Relaxed structures: Pmn21 WTe2(001) on P-4m2 HgCdTe2(100) [zincblende (110)]

4 cells of WTe2(001) on 3 of HgCdTe2(100), with [010] along [001]; the film is strained by +4.4% and −1.1% in the plane and −0.9% along its normal. The learned potential PET-MAD placed the film on the substrate, for up to three pairs of terminations. DFT then relaxed up to 6 Å on each side of the interface, with the rest of the substrate held and the rest of the film rigid, and the same atoms of each slab alone.

The interface (15 Cd, 15 Hg, 62 Te and 16 W atoms), relaxed in r2SCAN+rVV10:
108
Lattice="0 6.5552 0 -13.8267 0 0 0 0 50.4" pbc="T T F"
Te -11.525 4.779 7.65
Te -6.916 4.779 7.65
Te -2.307 4.779 7.65
Hg -9.219 6.106 8.449
Hg -4.61 6.106 8.449
Hg -0.001 6.106 8.449
Cd -11.52 3.359 10.09
Cd -6.911 3.359 10.09
Cd -2.302 3.359 10.09
Te -13.825 1.704 10.192
Te -9.216 1.704 10.192
Te -4.607 1.704 10.192
Hg -9.218 0 12.473
Hg -4.609 0 12.473
Hg 0 0 12.473
Te -11.522 4.909 12.473
Te -6.913 4.909 12.473
Te -2.304 4.909 12.473
Te -9.218 1.646 14.777
Te -4.609 1.646 14.777
Te 0 1.646 14.777
Cd -11.522 3.278 14.777
Cd -6.913 3.278 14.777
Cd -2.304 3.278 14.777
Hg -9.218 0 17.082
Hg -4.609 0 17.082
Hg 0 0 17.082
Te -11.522 4.909 17.082
Te -6.913 4.909 17.082
Te -2.304 4.909 17.082
Te -9.218 1.646 19.386
Te -4.609 1.646 19.386
Te 0 1.646 19.386
Cd -11.522 3.278 19.386
Cd -6.913 3.278 19.386
Cd -2.304 3.278 19.386
Hg -9.218 0 21.691
Hg -4.609 0 21.691
Hg 0 0 21.691
Te -11.522 4.909 21.691
Te -6.913 4.909 21.691
Te -2.304 4.909 21.691
Te -9.218 1.646 23.995
Te -4.609 1.646 23.995
Te 0 1.646 23.995
Cd -11.522 3.278 23.995
Cd -6.913 3.278 23.995
Cd -2.304 3.278 23.995
Te -6.909 4.939 26.276
Te -2.307 4.948 26.27
Te -11.52 4.954 26.266
Hg -9.198 0.094 26.375
Hg -4.615 0.095 26.381
Hg -0.007 0.098 26.374
Cd -11.529 2.874 28.082
Cd -6.921 2.856 28.097
Cd -2.289 2.867 28.09
Te -13.821 1.469 28.798
Te -9.229 1.485 28.793
Te -4.603 1.506 28.792
Te -11.82 5.289 31.61
Te -8.367 5.274 31.589
Te -4.901 5.271 31.58
Te -1.438 5.282 31.6
Te -6.642 1.992 32.202
Te -3.151 1.991 32.23
Te -13.538 1.994 32.304
Te -10.107 1.992 32.272
W -6.63 5.949 33.537
W -3.181 5.95 33.549
W -13.55 5.954 33.58
W -10.081 5.953 33.567
W -4.901 3.62 33.734
W -11.812 3.644 33.79
W -8.357 3.627 33.751
W -1.446 3.637 33.775
Te -11.808 1.042 35.113
Te -8.345 1.046 35.085
Te -4.906 1.046 35.073
Te -1.46 1.044 35.102
Te -13.549 4.293 35.744
Te -10.07 4.293 35.732
Te -6.622 4.289 35.701
Te -3.191 4.291 35.714
Te -13.541 0.401 38.715
Te -10.085 0.401 38.715
Te -6.628 0.401 38.715
Te -3.171 0.401 38.715
Te -11.817 3.702 39.326
Te -8.361 3.702 39.326
Te -4.904 3.702 39.326
Te -1.447 3.702 39.326
W -11.815 6.287 40.677
W -8.358 6.287 40.677
W -4.902 6.287 40.677
W -1.445 6.287 40.677
W -13.537 2.076 40.855
W -10.08 2.076 40.855
W -6.623 2.076 40.855
W -3.167 2.076 40.855
Te -13.54 4.654 42.224
Te -10.084 4.654 42.224
Te -6.627 4.654 42.224
Te -3.17 4.654 42.224
Te -11.807 1.397 42.816
Te -8.351 1.397 42.816
Te -4.894 1.397 42.816
Te -1.437 1.397 42.816

The strained slab of Pmn21 WTe2(001) alone (32 Te and 16 W atoms), relaxed in r2SCAN+rVV10:
48
Lattice="0 6.5552 0 -13.8267 0 0 0 0 25.6" pbc="T T F"
Te -11.819 5.212 7.182
Te -8.361 5.212 7.18
Te -4.906 5.213 7.18
Te -1.448 5.212 7.18
Te -13.547 1.881 7.779
Te -10.089 1.881 7.779
Te -6.633 1.882 7.777
Te -3.176 1.882 7.777
W -13.551 5.865 9.143
W -10.088 5.866 9.143
W -6.634 5.865 9.142
W -3.177 5.867 9.141
W -11.815 3.53 9.32
W -8.358 3.53 9.32
W -4.901 3.531 9.319
W -1.446 3.53 9.319
Te -11.815 0.957 10.672
Te -8.36 0.958 10.672
Te -4.902 0.958 10.672
Te -1.448 0.958 10.672
Te -13.544 4.179 11.285
Te -10.088 4.179 11.285
Te -6.63 4.18 11.284
Te -3.175 4.18 11.284
Te -13.544 0.307 14.297
Te -10.088 0.307 14.297
Te -6.631 0.307 14.297
Te -3.174 0.307 14.297
Te -11.82 3.609 14.908
Te -8.363 3.609 14.908
Te -4.907 3.609 14.908
Te -1.45 3.609 14.908
W -11.818 6.193 16.259
W -8.361 6.193 16.259
W -4.904 6.193 16.259
W -1.448 6.193 16.259
W -13.54 1.982 16.437
W -10.083 1.982 16.437
W -6.626 1.982 16.437
W -3.17 1.982 16.437
Te -13.543 4.561 17.806
Te -10.086 4.561 17.806
Te -6.63 4.561 17.806
Te -3.173 4.561 17.806
Te -11.81 1.303 18.397
Te -8.354 1.303 18.397
Te -4.897 1.303 18.397
Te -1.44 1.303 18.397

The interface (15 Cd, 15 Hg, 62 Te and 16 W atoms), relaxed in r2SCAN+rVV10:
108
Lattice="0 6.5552 0 -13.8267 0 0 0 0 50.4" pbc="T T F"
Te -13.823 1.51 7.609
Te -9.214 1.51 7.609
Te -4.606 1.51 7.609
Cd -11.519 2.846 8.43
Cd -6.91 2.846 8.43
Cd -2.301 2.846 8.43
Hg -13.824 0.12 10.033
Hg -9.215 0.12 10.033
Hg -4.606 0.12 10.033
Te -11.521 4.975 10.201
Te -6.913 4.975 10.201
Te -2.304 4.975 10.201
Te -9.218 1.646 12.455
Te -4.609 1.646 12.455
Te 0 1.646 12.455
Cd -11.522 3.278 12.455
Cd -6.913 3.278 12.455
Cd -2.304 3.278 12.455
Hg -9.218 0 14.759
Hg -4.609 0 14.759
Hg 0 0 14.759
Te -11.522 4.909 14.759
Te -6.913 4.909 14.759
Te -2.304 4.909 14.759
Te -9.218 1.646 17.064
Te -4.609 1.646 17.064
Te 0 1.646 17.064
Cd -11.522 3.278 17.064
Cd -6.913 3.278 17.064
Cd -2.304 3.278 17.064
Hg -9.218 0 19.368
Hg -4.609 0 19.368
Hg 0 0 19.368
Te -11.522 4.909 19.368
Te -6.913 4.909 19.368
Te -2.304 4.909 19.368
Te -9.218 1.646 21.672
Te -4.609 1.646 21.672
Te 0 1.646 21.672
Cd -11.522 3.278 21.672
Cd -6.913 3.278 21.672
Cd -2.304 3.278 21.672
Hg -9.218 0 23.977
Hg -4.609 0 23.977
Hg 0 0 23.977
Te -11.522 4.909 23.977
Te -6.913 4.909 23.977
Te -2.304 4.909 23.977
Te -9.222 1.697 26.239
Te -0.001 1.723 26.22
Te -4.607 1.659 26.271
Cd -11.514 3.348 26.35
Cd -6.898 3.318 26.324
Cd -2.331 3.335 26.339
Hg -13.807 6.116 27.932
Hg -9.258 6.093 27.977
Hg -4.592 6.06 28.049
Te -6.944 4.768 28.718
Te -11.546 4.762 28.777
Te -2.253 4.763 28.751
Te -11.799 0.936 31.625
Te -1.44 0.931 31.638
Te -8.336 0.92 31.651
Te -4.892 0.913 31.667
Te -13.541 4.213 32.242
Te -10.049 4.21 32.268
Te -6.605 4.205 32.345
Te -3.184 4.208 32.313
W -10.082 0.25 33.594
W -6.624 0.243 33.63
W -3.15 0.246 33.617
W -13.527 0.254 33.583
W -11.801 2.584 33.782
W -8.347 2.569 33.822
W -4.881 2.561 33.845
W -1.428 2.579 33.801
Te -11.805 5.163 35.117
Te -8.36 5.164 35.147
Te -1.415 5.163 35.132
Te -4.88 5.166 35.161
Te -13.52 1.899 35.748
Te -10.09 1.896 35.759
Te -6.623 1.892 35.791
Te -3.138 1.893 35.782
Te -13.528 4.599 38.762
Te -10.072 4.599 38.762
Te -6.615 4.599 38.762
Te -3.158 4.599 38.762
Te -11.804 1.297 39.373
Te -8.348 1.297 39.373
Te -4.891 1.297 39.373
Te -1.434 1.297 39.373
W -11.802 5.268 40.724
W -8.345 5.268 40.724
W -4.888 5.268 40.724
W -1.432 5.268 40.724
W -13.524 2.924 40.902
W -10.067 2.924 40.902
W -6.61 2.924 40.902
W -3.154 2.924 40.902
Te -13.527 0.345 42.271
Te -10.071 0.345 42.271
Te -6.614 0.345 42.271
Te -3.157 0.345 42.271
Te -11.794 3.602 42.862
Te -8.338 3.602 42.862
Te -4.881 3.602 42.862
Te -1.424 3.602 42.862
